Relaxed structures: R-3c Zr3O(0001) on P-3m1 MgBr2(0001)

3 cells of Zr3O(0001) on 7 of MgBr2(0001), with [1-100] along [5-4-10]; the film is strained by +3.5% and +3.5% in the plane and −2.2% along its normal. The learned potential PET-MAD placed the film on the substrate, for up to three pairs of terminations. DFT then relaxed up to 6 Å on each side of the interface, with the rest of the substrate held and the rest of the film rigid, and the same atoms of each slab alone.

The interface (42 Br, 21 Mg, 15 O and 45 Zr atoms), relaxed in r2SCAN+rVV10:
123
Lattice="-1.9118 9.9341 0 -7.6472 -6.6227 0 0 0 43.2" pbc="T T F"
Br -7.645 -2.206 6.835
Br -3.822 -2.206 6.835
Br -5.733 1.105 6.835
Br -1.91 1.105 6.835
Br -7.645 4.416 6.835
Br -3.822 4.416 6.835
Br -1.91 7.728 6.835
Mg -5.735 -3.309 8.338
Mg -7.647 0.002 8.338
Mg -3.823 0.002 8.338
Mg 0 0.002 8.338
Mg -5.735 3.314 8.338
Mg -1.912 3.314 8.338
Mg -3.823 6.625 8.338
Br -7.645 -4.414 9.833
Br -5.733 -1.102 9.833
Br -1.909 -1.103 9.833
Br -7.645 2.209 9.833
Br -3.821 2.209 9.833
Br -5.733 5.52 9.833
Br -1.909 5.52 9.833
Br -7.647 -2.208 13.093
Br -3.824 -2.208 13.093
Br -5.735 1.104 13.093
Br -1.912 1.104 13.093
Br -7.647 4.415 13.093
Br -3.824 4.415 13.093
Br -1.912 7.727 13.093
Mg -5.735 -3.311 14.59
Mg -7.647 0 14.59
Mg -3.824 0 14.59
Mg 0 0 14.59
Mg -5.735 3.311 14.59
Mg -1.912 3.311 14.59
Mg -3.824 6.623 14.59
Br -7.647 -4.415 16.088
Br -5.735 -1.104 16.088
Br -1.912 -1.104 16.088
Br -7.647 2.208 16.088
Br -3.824 2.208 16.088
Br -5.735 5.519 16.088
Br -1.912 5.519 16.088
Br -7.648 -2.173 19.235
Br -3.825 -2.175 19.22
Br -5.732 1.136 19.219
Br -1.914 1.126 19.23
Br -7.65 4.44 19.212
Br -3.835 4.441 19.227
Br -1.914 7.753 19.216
Mg -7.644 -6.595 20.709
Mg -5.735 -3.283 20.71
Mg -7.651 0.04 20.711
Mg -3.823 0.027 20.721
Mg -5.744 3.34 20.708
Mg -1.915 3.34 20.72
Mg -3.83 6.651 20.713
Br -7.639 -4.383 22.212
Br -1.899 -1.094 22.227
Br -5.729 -1.046 22.222
Br -7.651 2.237 22.21
Br -3.818 2.235 22.222
Br -1.936 5.548 22.216
Br -5.763 5.559 22.219
Zr -4.341 -3.696 25.526
Zr -1.964 -1.409 25.476
Zr -5.104 -0.491 25.498
Zr -7.042 -5.88 25.593
Zr -7.628 -2.589 25.613
Zr -8.296 0.699 25.607
Zr -2.538 1.84 25.577
Zr -5.692 2.959 25.604
Zr -3.126 5.155 25.556
O -7.639 2.575 26.734
O -3.795 -1.845 26.762
O -1.897 3.679 26.785
Zr -5.664 -2.294 27.971
Zr -3.26 -0.009 27.969
Zr -6.323 1.167 27.958
Zr -0.593 2.282 28
Zr -3.772 3.256 27.983
Zr -7.079 4.399 27.968
Zr -1.33 5.501 28.004
Zr -4.388 6.709 27.967
Zr -1.859 8.766 27.97
O -6.35 -4.048 29.257
O -4.446 1.473 29.25
O -2.526 6.993 29.257
Zr -7.031 -5.838 30.526
Zr -4.46 -3.735 30.526
Zr -7.568 -2.562 30.535
Zr -1.832 -1.458 30.535
Zr -5.119 -0.319 30.526
Zr -8.284 0.68 30.526
Zr -2.548 1.784 30.526
Zr -5.656 2.958 30.535
Zr -3.208 5.2 30.526
O -6.993 -0.733 31.796
O -1.258 0.371 31.796
O -5.082 4.786 31.796
Zr -5.684 -2.133 33.058
Zr -3.121 -0.063 33.059
Zr -6.431 1.089 33.06
Zr -0.696 2.192 33.06
Zr -3.772 3.386 33.058
Zr -6.945 4.352 33.059
Zr -1.209 5.455 33.059
Zr -4.52 6.607 33.06
Zr -1.861 8.905 33.058
O -3.808 -1.839 34.276
O -7.632 2.576 34.276
O -1.896 3.68 34.276
Zr -6.911 -5.799 35.516
Zr -4.552 -3.659 35.513
Zr -7.589 -2.676 35.505
Zr -1.853 -1.572 35.505
Zr -4.999 -0.28 35.516
Zr -8.376 0.756 35.513
Zr -2.641 1.86 35.513
Zr -5.677 2.843 35.505
Zr -3.087 5.239 35.516
O -6.354 -4.044 36.486
O -4.442 1.475 36.486
O -2.53 6.994 36.486

The strained slab of R-3c Zr3O(0001) alone (15 O and 45 Zr atoms), relaxed in r2SCAN+rVV10:
60
Lattice="-1.9118 9.9341 0 -7.6472 -6.6227 0 0 0 24" pbc="T T F"
Zr -7.011 -5.914 6.544
Zr -7.653 -2.549 6.542
Zr -1.917 -1.445 6.542
Zr -5.098 -0.395 6.544
Zr -5.741 2.97 6.542
Zr -3.187 5.124 6.544
Zr -4.418 -3.67 6.557
Zr -8.242 0.745 6.557
Zr -2.507 1.849 6.557
O -3.81 -1.831 7.755
O -7.634 2.585 7.754
O -1.899 3.688 7.755
Zr -5.686 -2.257 8.967
Zr -3.249 0 8.967
Zr -6.316 1.194 8.969
Zr -0.581 2.298 8.969
Zr -3.775 3.262 8.967
Zr -7.073 4.415 8.967
Zr -1.337 5.519 8.967
Zr -4.404 6.713 8.969
Zr -1.863 8.781 8.967
O -6.351 -4.034 10.249
O -4.439 1.485 10.249
O -2.527 7.004 10.249
Zr -7.032 -5.826 11.522
Zr -4.461 -3.723 11.521
Zr -7.569 -2.55 11.53
Zr -1.833 -1.446 11.53
Zr -5.12 -0.307 11.522
Zr -8.285 0.692 11.521
Zr -2.55 1.796 11.521
Zr -5.657 2.97 11.53
Zr -3.209 5.212 11.522
O -6.994 -0.721 12.791
O -1.259 0.383 12.791
O -5.083 4.798 12.791
Zr -5.685 -2.121 14.053
Zr -3.122 -0.051 14.055
Zr -6.433 1.101 14.056
Zr -0.697 2.204 14.056
Zr -3.774 3.398 14.053
Zr -6.946 4.364 14.055
Zr -1.21 5.468 14.055
Zr -4.521 6.619 14.056
Zr -1.862 8.917 14.053
O -3.809 -1.827 15.272
O -7.633 2.588 15.272
O -1.897 3.692 15.272
Zr -6.912 -5.787 16.512
Zr -4.553 -3.647 16.509
Zr -7.59 -2.664 16.5
Zr -1.854 -1.56 16.5
Zr -5 -0.268 16.512
Zr -8.377 0.768 16.509
Zr -2.642 1.872 16.509
Zr -5.678 2.855 16.5
Zr -3.088 5.25 16.512
O -6.355 -4.032 17.482
O -4.443 1.487 17.482
O -2.531 7.006 17.482

The interface (42 Br, 21 Mg, 15 O and 45 Zr atoms), relaxed in r2SCAN+rVV10:
123
Lattice="-1.9118 9.9341 0 -7.6472 -6.6227 0 0 0 43.2" pbc="T T F"
Br -7.645 -2.206 7.118
Br -3.822 -2.206 7.118
Br -5.733 1.105 7.118
Br -1.91 1.105 7.118
Br -7.645 4.416 7.118
Br -3.822 4.416 7.118
Br -1.91 7.728 7.118
Mg -5.735 -3.309 8.62
Mg -7.647 0.002 8.62
Mg -3.823 0.002 8.62
Mg 0 0.002 8.62
Mg -5.735 3.314 8.62
Mg -1.912 3.314 8.62
Mg -3.823 6.625 8.62
Br -7.645 -4.414 10.115
Br -5.733 -1.102 10.115
Br -1.909 -1.103 10.115
Br -7.645 2.209 10.115
Br -3.821 2.209 10.115
Br -5.733 5.52 10.115
Br -1.909 5.52 10.115
Br -7.647 -2.208 13.375
Br -3.824 -2.208 13.375
Br -5.735 1.104 13.375
Br -1.912 1.104 13.375
Br -7.647 4.415 13.375
Br -3.824 4.415 13.375
Br -1.912 7.727 13.375
Mg -5.735 -3.311 14.873
Mg -7.647 0 14.873
Mg -3.824 0 14.873
Mg 0 0 14.873
Mg -5.735 3.311 14.873
Mg -1.912 3.311 14.873
Mg -3.824 6.623 14.873
Br -7.647 -4.415 16.37
Br -5.735 -1.104 16.37
Br -1.912 -1.104 16.37
Br -7.647 2.208 16.37
Br -3.824 2.208 16.37
Br -5.735 5.519 16.37
Br -1.912 5.519 16.37
Br -7.69 -2.251 19.502
Br -3.826 -2.244 19.508
Br -5.748 1.12 19.467
Br -1.906 1.091 19.544
Br -7.671 4.401 19.549
Br -3.839 4.4 19.548
Br -1.947 7.729 19.534
Mg -7.666 -0.01 20.945
Mg -5.756 -3.324 21.004
Mg -3.847 -0.015 20.965
Mg -5.749 3.29 21.026
Mg -1.93 3.296 21.049
Mg -3.845 6.606 21.045
Mg -1.928 9.917 21.074
Br -5.777 -1.089 22.392
Br -1.958 -1.122 22.539
Br -7.638 2.175 22.507
Br -3.852 2.156 22.512
Br -5.75 5.51 22.547
Br -1.909 5.513 22.52
Br -7.658 -4.421 22.566
O -9.293 2.835 25.244
O -3.531 3.961 25.233
O -5.425 -1.609 25.299
Zr -5.993 -3.36 26.229
Zr -3.619 -1.204 26.225
Zr -6.689 -0.229 26.226
Zr -0.973 0.882 26.208
Zr -4.066 2.17 26.174
Zr -7.465 3.215 26.189
Zr -1.737 4.339 26.189
Zr -4.807 5.284 26.2
Zr -2.164 7.688 26.208
O -8.631 -0.484 27.438
O -2.892 0.625 27.439
O -6.724 5.019 27.444
Zr -6.699 -5.217 28.662
Zr -4.132 -3.118 28.67
Zr -7.431 -1.983 28.658
Zr -1.682 -0.875 28.665
Zr -4.778 0.315 28.655
Zr -7.956 1.303 28.666
Zr -2.22 2.409 28.662
Zr -5.515 3.531 28.653
Zr -2.875 5.83 28.657
O -8 -3.803 29.938
O -6.088 1.715 29.934
O -4.176 7.236 29.936
Zr -6.126 -3.387 31.2
Zr -3.557 -1.284 31.208
Zr -6.663 -0.113 31.199
Zr -0.928 0.991 31.199
Zr -4.214 2.132 31.2
Zr -7.38 3.131 31.208
Zr -1.645 4.234 31.208
Zr -4.751 5.406 31.199
Zr -2.302 7.651 31.2
O -5.456 -1.594 32.485
O -9.279 2.821 32.485
O -3.544 3.925 32.485
Zr -6.663 -5.331 33.744
Zr -4.252 -3.088 33.741
Zr -7.338 -1.888 33.748
Zr -1.603 -0.784 33.748
Zr -4.751 0.188 33.744
Zr -8.075 1.327 33.741
Zr -2.34 2.431 33.741
Zr -5.426 3.631 33.748
Zr -2.839 5.707 33.744
O -8.636 -0.488 34.963
O -2.9 0.616 34.963
O -6.724 5.031 34.963
Zr -6.066 -3.453 36.203
Zr -3.541 -1.207 36.2
Zr -6.739 -0.125 36.201
Zr -1.004 0.979 36.201
Zr -4.154 2.066 36.203
Zr -7.364 3.208 36.2
Zr -1.629 4.312 36.2
Zr -4.827 5.394 36.201
Zr -2.242 7.585 36.203

The strained slab of R-3c Zr3O(0001) alone (15 O and 45 Zr atoms), relaxed in r2SCAN+rVV10:
60
Lattice="-1.9118 9.9341 0 -7.6472 -6.6227 0 0 0 24" pbc="T T F"
O -5.443 -1.584 6.523
O -9.267 2.832 6.523
O -3.532 3.936 6.523
Zr -5.981 -3.348 7.48
Zr -3.64 -1.195 7.478
Zr -6.699 -0.234 7.485
Zr -0.964 0.87 7.485
Zr -4.069 2.171 7.48
Zr -7.463 3.22 7.479
Zr -1.728 4.324 7.478
Zr -4.788 5.286 7.486
Zr -2.157 7.69 7.48
O -8.626 -0.489 8.712
O -2.891 0.614 8.712
O -6.714 5.03 8.713
Zr -6.689 -5.209 9.937
Zr -4.127 -3.115 9.943
Zr -7.421 -1.979 9.938
Zr -1.685 -0.876 9.938
Zr -4.777 0.31 9.936
Zr -7.95 1.3 9.943
Zr -2.215 2.404 9.943
Zr -5.508 3.539 9.939
Zr -2.865 5.83 9.936
O -7.994 -3.802 11.213
O -6.082 1.717 11.213
O -4.17 7.236 11.213
Zr -6.119 -3.387 12.475
Zr -3.549 -1.284 12.484
Zr -6.656 -0.113 12.475
Zr -0.92 0.991 12.475
Zr -4.207 2.132 12.475
Zr -7.373 3.131 12.484
Zr -1.637 4.234 12.484
Zr -4.744 5.406 12.475
Zr -2.295 7.651 12.475
O -5.448 -1.594 13.76
O -9.272 2.821 13.76
O -3.536 3.925 13.76
Zr -6.656 -5.331 15.019
Zr -4.245 -3.088 15.017
Zr -7.331 -1.888 15.023
Zr -1.595 -0.784 15.023
Zr -4.744 0.188 15.019
Zr -8.068 1.327 15.017
Zr -2.333 2.431 15.017
Zr -5.419 3.631 15.023
Zr -2.832 5.707 15.019
O -8.628 -0.488 16.238
O -2.893 0.616 16.238
O -6.716 5.031 16.238
Zr -6.059 -3.453 17.479
Zr -3.533 -1.207 17.475
Zr -6.732 -0.125 17.476
Zr -0.996 0.979 17.476
Zr -4.147 2.066 17.479
Zr -7.357 3.208 17.475
Zr -1.621 4.312 17.475
Zr -4.82 5.394 17.476
Zr -2.235 7.585 17.479
